Relaxed structures from a DFT study of Rh(CH3C(O)CHC(CH2)O)(acac)2 adsorbed on Rh(111)

They can include metastable forms and reference structures, such as a clean host or a free molecule. Learned potentials proposed many of the starting structures, and made any amorphous part.

A slab (C15H20O6Rh101), relaxed in rev-vdW-DF2 with the first 50 atoms held:
142
Lattice="13.4753 0 0 -6.7377 11.67 0 0 0 27.5" pbc="T T F"
Rh 0 1.556 6
Rh 2.695 1.556 6
Rh 5.39 1.556 6
Rh 8.085 1.556 6
Rh 10.78 1.556 6
Rh -1.347 3.89 6
Rh 1.348 3.89 6
Rh 4.043 3.89 6
Rh 6.738 3.89 6
Rh 9.433 3.89 6
Rh -2.695 6.224 6
Rh 0 6.224 6
Rh 2.695 6.224 6
Rh 5.39 6.224 6
Rh 8.085 6.224 6
Rh -4.043 8.558 6
Rh -1.347 8.558 6
Rh 1.348 8.558 6
Rh 4.043 8.558 6
Rh 6.738 8.558 6
Rh -5.39 10.892 6
Rh -2.695 10.892 6
Rh 0 10.892 6
Rh 2.695 10.892 6
Rh 5.39 10.892 6
Rh 1.348 0.778 8.2
Rh 4.043 0.778 8.2
Rh 6.738 0.778 8.2
Rh 9.433 0.778 8.2
Rh 12.128 0.778 8.2
Rh 0 3.112 8.2
Rh 2.695 3.112 8.2
Rh 5.39 3.112 8.2
Rh 8.085 3.112 8.2
Rh 10.78 3.112 8.2
Rh -1.347 5.446 8.2
Rh 1.348 5.446 8.2
Rh 4.043 5.446 8.2
Rh 6.738 5.446 8.2
Rh 9.433 5.446 8.2
Rh -2.695 7.78 8.2
Rh 0 7.78 8.2
Rh 2.695 7.78 8.2
Rh 5.39 7.78 8.2
Rh 8.085 7.78 8.2
Rh -4.043 10.114 8.2
Rh -1.347 10.114 8.2
Rh 1.348 10.114 8.2
Rh 4.043 10.114 8.2
Rh 6.738 10.114 8.2
Rh 4.04 2.329 10.348
Rh 6.745 2.328 10.344
Rh 2.688 4.666 10.348
Rh 5.397 4.673 10.349
Rh -1.35 6.998 10.342
Rh 10.785 0.005 10.377
Rh -1.349 2.336 10.396
Rh 1.324 2.317 10.376
Rh 9.443 2.334 10.37
Rh -0.014 4.66 10.371
Rh 8.096 4.669 10.367
Rh 10.778 4.66 10.381
Rh -4.046 7.016 10.363
Rh 1.347 7.009 10.364
Rh 4.042 7.006 10.356
Rh 6.737 7.028 10.378
Rh -5.391 9.344 10.37
Rh -2.698 9.335 10.351
Rh 0.016 9.329 10.38
Rh 2.697 9.339 10.386
Rh 5.397 9.335 10.409
Rh -4.049 11.664 10.363
Rh -1.346 11.659 10.368
Rh 1.367 11.663 10.357
Rh 6.742 11.656 10.418
Rh 8.059 1.533 12.505
Rh 2.721 1.601 12.515
Rh 5.402 1.562 12.518
Rh 1.358 3.899 12.518
Rh 4.053 3.891 12.519
Rh 6.717 3.873 12.515
Rh -0.005 6.228 12.504
Rh 2.702 6.178 12.502
Rh 5.393 6.19 12.516
Rh 8.07 6.207 12.506
Rh -2.696 6.263 12.502
Rh -1.352 8.55 12.513
Rh -2.639 10.904 12.519
Rh 0.014 10.891 12.521
Rh 5.385 10.876 12.535
Rh -0.01 1.573 12.585
Rh 10.74 1.576 12.55
Rh 9.384 3.907 12.62
Rh -4.055 8.527 12.611
Rh 1.32 8.543 12.62
Rh 4.024 8.506 12.578
Rh 6.752 8.534 12.605
Rh -5.316 10.968 12.649
Rh -1.333 3.953 12.653
Rh 2.706 10.866 12.672
C -4.372 10.214 14.529
O 4.872 10.94 14.526
O 7.327 8.548 14.562
C 3.577 10.425 14.586
O 10.732 1.979 14.729
C 10.601 3.302 14.731
C 9.264 3.825 14.742
O 1.554 8.162 14.699
C -4.844 8.814 14.653
C 3.821 8.943 14.657
H -3.277 10.307 14.67
C -1.714 4.174 14.81
H 2.102 1.879 14.907
Rh 12.472 1.014 15.032
H 8.489 3.115 15.047
H -1.979 5.229 14.952
C 2.801 7.986 14.964
C -5.065 11.414 14.987
H 3.564 0.834 15.055
H 9.135 4.832 15.147
H 4.806 8.715 15.087
H 2.829 5.846 15.218
C 2.51 0.95 15.347
H 0.346 5.812 15.441
O -6.279 11.353 15.411
H 9.22 0.416 15.476
C -0.489 3.819 15.481
H 9.147 6.882 15.452
C -4.089 7.939 15.634
H -3.001 8.084 15.561
O -0.07 2.636 15.691
C 3.191 6.75 15.733
H 1.725 10.477 15.676
C 2.677 11.023 15.651
H 4.278 6.678 15.862
C 0.311 4.927 16.096
H 1.326 4.58 16.316
H 2.449 1.084 16.442
H 3.177 10.913 16.634
H 2.706 6.79 16.723
H -4.415 8.195 16.659
H -0.17 5.23 17.043

A slab (C15H20O6Rh101), relaxed in rev-vdW-DF2 with the first 50 atoms held:
142
Lattice="13.4753 0 0 -6.7377 11.67 0 0 0 27.5" pbc="T T F"
Rh 0 1.556 6
Rh 2.695 1.556 6
Rh 5.39 1.556 6
Rh 8.085 1.556 6
Rh 10.78 1.556 6
Rh -1.347 3.89 6
Rh 1.348 3.89 6
Rh 4.043 3.89 6
Rh 6.738 3.89 6
Rh 9.433 3.89 6
Rh -2.695 6.224 6
Rh 0 6.224 6
Rh 2.695 6.224 6
Rh 5.39 6.224 6
Rh 8.085 6.224 6
Rh -4.043 8.558 6
Rh -1.347 8.558 6
Rh 1.348 8.558 6
Rh 4.043 8.558 6
Rh 6.738 8.558 6
Rh -5.39 10.892 6
Rh -2.695 10.892 6
Rh 0 10.892 6
Rh 2.695 10.892 6
Rh 5.39 10.892 6
Rh 1.348 0.778 8.2
Rh 4.043 0.778 8.2
Rh 6.738 0.778 8.2
Rh 9.433 0.778 8.2
Rh 12.128 0.778 8.2
Rh 0 3.112 8.2
Rh 2.695 3.112 8.2
Rh 5.39 3.112 8.2
Rh 8.085 3.112 8.2
Rh 10.78 3.112 8.2
Rh -1.347 5.446 8.2
Rh 1.348 5.446 8.2
Rh 4.043 5.446 8.2
Rh 6.738 5.446 8.2
Rh 9.433 5.446 8.2
Rh -2.695 7.78 8.2
Rh 0 7.78 8.2
Rh 2.695 7.78 8.2
Rh 5.39 7.78 8.2
Rh 8.085 7.78 8.2
Rh -4.043 10.114 8.2
Rh -1.347 10.114 8.2
Rh 1.348 10.114 8.2
Rh 4.043 10.114 8.2
Rh 6.738 10.114 8.2
Rh -1.348 2.333 10.347
Rh 1.352 2.335 10.346
Rh 9.424 2.332 10.349
Rh -2.693 4.676 10.346
Rh 2.691 9.333 10.349
Rh 4.045 11.667 10.348
Rh 4.049 2.328 10.363
Rh 6.726 2.327 10.369
Rh 0 4.677 10.368
Rh 2.696 4.676 10.367
Rh 5.39 4.669 10.352
Rh 8.082 4.672 10.353
Rh -4.04 7.013 10.363
Rh -1.332 7.011 10.388
Rh 1.346 6.998 10.389
Rh 4.034 6.998 10.373
Rh 6.736 7.013 10.376
Rh -2.693 9.336 10.373
Rh -0.01 9.342 10.397
Rh 5.4 9.328 10.373
Rh 8.081 9.336 10.383
Rh -6.724 11.661 10.361
Rh -4.036 11.654 10.392
Rh -1.343 11.667 10.392
Rh 1.336 11.668 10.363
Rh -0.018 1.566 12.513
Rh 2.674 1.583 12.506
Rh 8.107 1.583 12.51
Rh 10.775 1.56 12.523
Rh -1.364 3.863 12.514
Rh 1.337 3.855 12.507
Rh 4.051 3.895 12.511
Rh 6.739 3.896 12.525
Rh 9.433 3.883 12.522
Rh -2.699 6.192 12.507
Rh 5.387 6.217 12.518
Rh 8.081 6.189 12.521
Rh -4.037 8.544 12.524
Rh 1.368 8.574 12.512
Rh 4.04 8.562 12.518
Rh 2.714 10.899 12.508
Rh 5.356 10.908 12.506
Rh 5.371 1.583 12.625
Rh -0.006 6.178 12.64
Rh 2.703 6.234 12.597
Rh -1.339 8.541 12.573
Rh -5.408 10.922 12.58
Rh -2.708 10.891 12.557
Rh 6.725 8.554 12.666
Rh 0.048 10.903 12.657
C 5.089 1.371 14.721
O 2.635 5.899 14.684
O -4.016 8.675 14.688
O -5.683 10.871 14.676
C 0.304 6.201 14.841
H 0.509 7.277 14.751
C 7.099 8.56 14.835
O -2.298 10.754 14.787
C 0.089 11.254 14.847
C -1.305 11.635 14.768
H 7.511 0.433 14.958
H 4.049 1.58 15.001
C 8.407 7.954 14.954
C 6.904 9.997 14.957
Rh -1.988 8.767 15.096
H 5.817 2.046 15.184
C 1.53 5.493 15.168
H 9.311 6.01 15.196
H 5.293 11.406 15.236
H -0.885 3.74 15.267
H 6.295 7.95 15.258
H 2.631 10.702 15.329
C -1.001 5.91 15.377
C 0.582 10.043 15.422
O -1.897 6.805 15.547
H -2.502 4.406 15.627
H 1.305 3.42 15.659
H 7.584 6.103 15.686
C 8.542 6.638 15.661
O -0.124 9.009 15.681
H 4.877 9.714 15.693
C 5.669 10.473 15.685
C -1.427 4.529 15.807
H 2.413 8.979 15.785
C 2.007 9.994 15.895
C 1.634 4.355 16.146
H 2.688 4.234 16.425
H 8.872 6.843 16.698
H 5.963 10.695 16.727
H -1.249 4.408 16.89
H 1.017 4.51 17.041
H 2.037 10.268 16.964

A slab (C15H20O6Rh101), relaxed in rev-vdW-DF2 with the first 50 atoms held:
142
Lattice="13.4753 0 0 -6.7377 11.67 0 0 0 27.5" pbc="T T F"
Rh 0 1.556 6
Rh 2.695 1.556 6
Rh 5.39 1.556 6
Rh 8.085 1.556 6
Rh 10.78 1.556 6
Rh -1.347 3.89 6
Rh 1.348 3.89 6
Rh 4.043 3.89 6
Rh 6.738 3.89 6
Rh 9.433 3.89 6
Rh -2.695 6.224 6
Rh 0 6.224 6
Rh 2.695 6.224 6
Rh 5.39 6.224 6
Rh 8.085 6.224 6
Rh -4.043 8.558 6
Rh -1.347 8.558 6
Rh 1.348 8.558 6
Rh 4.043 8.558 6
Rh 6.738 8.558 6
Rh -5.39 10.892 6
Rh -2.695 10.892 6
Rh 0 10.892 6
Rh 2.695 10.892 6
Rh 5.39 10.892 6
Rh 1.348 0.778 8.2
Rh 4.043 0.778 8.2
Rh 6.738 0.778 8.2
Rh 9.433 0.778 8.2
Rh 12.128 0.778 8.2
Rh 0 3.112 8.2
Rh 2.695 3.112 8.2
Rh 5.39 3.112 8.2
Rh 8.085 3.112 8.2
Rh 10.78 3.112 8.2
Rh -1.347 5.446 8.2
Rh 1.348 5.446 8.2
Rh 4.043 5.446 8.2
Rh 6.738 5.446 8.2
Rh 9.433 5.446 8.2
Rh -2.695 7.78 8.2
Rh 0 7.78 8.2
Rh 2.695 7.78 8.2
Rh 5.39 7.78 8.2
Rh 8.085 7.78 8.2
Rh -4.043 10.114 8.2
Rh -1.347 10.114 8.2
Rh 1.348 10.114 8.2
Rh 4.043 10.114 8.2
Rh 6.738 10.114 8.2
Rh 2.694 9.324 10.341
Rh 5.401 9.33 10.349
Rh 4.044 11.668 10.342
Rh 0.011 0.007 10.365
Rh 2.704 0.013 10.441
Rh -1.344 2.327 10.359
Rh 1.345 2.334 10.377
Rh 4.04 2.332 10.354
Rh 6.746 2.331 10.39
Rh 9.407 2.325 10.381
Rh 0.003 4.66 10.355
Rh 2.687 4.652 10.369
Rh 5.392 4.678 10.381
Rh 8.071 4.672 10.378
Rh 10.776 4.665 10.353
Rh -4.051 7.014 10.38
Rh -1.354 7.009 10.36
Rh 1.349 6.991 10.351
Rh 4.056 6.983 10.37
Rh 6.749 6.999 10.386
Rh -0.004 9.345 10.369
Rh -5.379 9.369 10.397
Rh -2.692 9.354 10.373
Rh -1.346 11.662 10.365
Rh 1.338 11.664 10.362
Rh 10.758 1.548 12.498
Rh 5.387 1.575 12.468
Rh -1.373 3.904 12.506
Rh 4.032 3.918 12.504
Rh 9.456 3.883 12.514
Rh -2.686 6.229 12.523
Rh -0.001 6.218 12.524
Rh 2.666 6.217 12.514
Rh -1.344 8.531 12.527
Rh 1.356 8.522 12.509
Rh 4.035 8.549 12.507
Rh -4.021 8.577 12.543
Rh 6.752 8.58 12.517
Rh 2.731 10.86 12.485
Rh 5.366 10.851 12.501
Rh -0.075 1.544 12.616
Rh 8.098 1.536 12.608
Rh 2.7 1.597 12.577
Rh 6.746 3.879 12.557
Rh 8.127 6.214 12.638
Rh 5.379 6.269 12.65
Rh 0.045 10.828 12.642
Rh -5.372 10.902 12.632
Rh 1.308 3.88 12.671
Rh -2.648 10.936 12.736
O 5.18 1.458 14.49
O 7.849 1.046 14.592
O -5.582 11.514 14.595
C 4.882 0.128 14.696
C 0.129 0.665 14.72
C 0.19 2.108 14.656
C 1.345 3.038 14.7
C 8.029 5.71 14.707
C -0.633 10.974 14.669
C 0.735 11.463 14.739
O 2.56 2.408 14.768
O 6.334 4.026 14.804
C 6.631 5.315 14.765
C 5.63 6.362 14.832
Rh 4.389 3.298 14.93
H 5.396 10.751 14.916
H -0.73 2.583 15.01
H 8.723 4.903 14.972
H 6.049 7.363 14.992
H 2.741 10.686 14.997
H -0.775 9.977 15.099
H 8.256 6.661 15.205
H 11.503 0.712 15.349
H 1.642 5.115 15.334
C 12.384 0.056 15.382
C 4.337 6.179 15.416
H 3.909 8.29 15.439
H 1.448 9.521 15.434
C 1.739 10.58 15.452
C 1.086 4.221 15.621
H 0.015 4.462 15.613
O 3.772 5.053 15.598
H 2.961 0.329 15.675
C -2.818 11.494 15.816
H 2.542 7.244 15.942
H -2.996 10.411 15.88
C 3.63 7.378 15.986
H 5.906 11.518 16.436
H 1.813 10.923 16.5
H 1.391 3.946 16.649
H 4.379 0.163 16.765
H 3.925 7.496 17.043

A slab (C15H20O6Rh101), relaxed in rev-vdW-DF2 with the first 50 atoms held:
142
Lattice="13.4753 0 0 -6.7377 11.67 0 0 0 27.5" pbc="T T F"
Rh 0 1.556 6
Rh 2.695 1.556 6
Rh 5.39 1.556 6
Rh 8.085 1.556 6
Rh 10.78 1.556 6
Rh -1.347 3.89 6
Rh 1.348 3.89 6
Rh 4.043 3.89 6
Rh 6.738 3.89 6
Rh 9.433 3.89 6
Rh -2.695 6.224 6
Rh 0 6.224 6
Rh 2.695 6.224 6
Rh 5.39 6.224 6
Rh 8.085 6.224 6
Rh -4.043 8.558 6
Rh -1.347 8.558 6
Rh 1.348 8.558 6
Rh 4.043 8.558 6
Rh 6.738 8.558 6
Rh -5.39 10.892 6
Rh -2.695 10.892 6
Rh 0 10.892 6
Rh 2.695 10.892 6
Rh 5.39 10.892 6
Rh 1.348 0.778 8.2
Rh 4.043 0.778 8.2
Rh 6.738 0.778 8.2
Rh 9.433 0.778 8.2
Rh 12.128 0.778 8.2
Rh 0 3.112 8.2
Rh 2.695 3.112 8.2
Rh 5.39 3.112 8.2
Rh 8.085 3.112 8.2
Rh 10.78 3.112 8.2
Rh -1.347 5.446 8.2
Rh 1.348 5.446 8.2
Rh 4.043 5.446 8.2
Rh 6.738 5.446 8.2
Rh 9.433 5.446 8.2
Rh -2.695 7.78 8.2
Rh 0 7.78 8.2
Rh 2.695 7.78 8.2
Rh 5.39 7.78 8.2
Rh 8.085 7.78 8.2
Rh -4.043 10.114 8.2
Rh -1.347 10.114 8.2
Rh 1.348 10.114 8.2
Rh 4.043 10.114 8.2
Rh 6.738 10.114 8.2
Rh 5.392 0.006 10.349
Rh 9.431 7 10.346
Rh 2.694 0.011 10.376
Rh 8.091 0.014 10.363
Rh -1.343 2.333 10.367
Rh 1.355 2.335 10.383
Rh 4.036 2.336 10.367
Rh 6.744 2.339 10.351
Rh 9.436 2.343 10.374
Rh -0.013 4.647 10.413
Rh 2.677 4.657 10.377
Rh 5.39 4.665 10.355
Rh 8.099 4.662 10.372
Rh 10.765 4.654 10.385
Rh -1.348 6.993 10.358
Rh 1.345 6.994 10.355
Rh 4.038 6.998 10.354
Rh 6.736 7.007 10.351
Rh -2.696 9.34 10.351
Rh 0.004 9.337 10.353
Rh 2.696 9.339 10.355
Rh -5.391 9.359 10.381
Rh 5.389 9.355 10.378
Rh -6.732 11.668 10.392
Rh 4.048 11.668 10.362
Rh -0.002 1.54 12.496
Rh 10.787 1.532 12.503
Rh 5.419 1.557 12.517
Rh 8.085 1.551 12.543
Rh 4.069 3.909 12.519
Rh 6.72 3.903 12.517
Rh 2.699 6.232 12.528
Rh 5.389 6.228 12.525
Rh 8.071 6.244 12.512
Rh -2.69 6.267 12.51
Rh 0.009 6.251 12.527
Rh 4.028 8.537 12.522
Rh 6.735 8.533 12.521
Rh -4.033 8.551 12.513
Rh -1.335 8.566 12.522
Rh 1.346 8.558 12.528
Rh -2.654 10.874 12.506
Rh 0.008 10.891 12.521
Rh 2.679 10.878 12.522
Rh 2.755 1.557 12.611
Rh -1.374 3.907 12.592
Rh -5.373 10.863 12.598
Rh 5.356 10.858 12.612
Rh 1.352 3.915 12.666
Rh 9.407 3.916 12.752
O 0.153 1.626 14.577
C 1.228 2.398 14.703
O -5.038 11.055 14.687
C 2.498 1.675 14.765
O -2.041 3.653 14.791
C 1.158 3.822 14.817
C 10.212 4.229 14.782
Rh 11.601 1.643 14.933
C 8.963 3.502 14.855
H -2.448 6.249 14.851
O 5.164 11.296 14.888
C 2.591 0.246 15.004
H 6.663 9.05 14.988
H 8.094 4.128 15.085
H 0.193 4.235 15.121
C 8.773 2.122 15.245
H 3.325 2.264 15.175
H 2.036 4.317 15.244
H 4.932 8.715 15.211
H 6.616 2.28 15.344
C -3.228 5.632 15.344
H 9.278 6.139 15.251
O 9.716 1.277 15.41
H -2.649 10.426 15.435
H 7.271 0.631 15.619
C 5.814 9.17 15.692
H 4.612 0.44 15.79
C 7.434 1.702 15.796
C -2.971 11.41 15.805
C 5.581 10.63 15.924
H -2.948 5.564 16.412
H 6.049 8.637 16.621
H 7.441 1.877 16.888
H -3.308 11.287 16.851
O 12.087 1.841 16.984
C 5.813 11.161 17.197
C 12.441 0.823 17.659
H 6.133 10.434 17.942
C 12.773 1.111 19.106
H 0.066 1.896 19.151
H 13.125 0.222 19.642
H 11.878 1.506 19.609
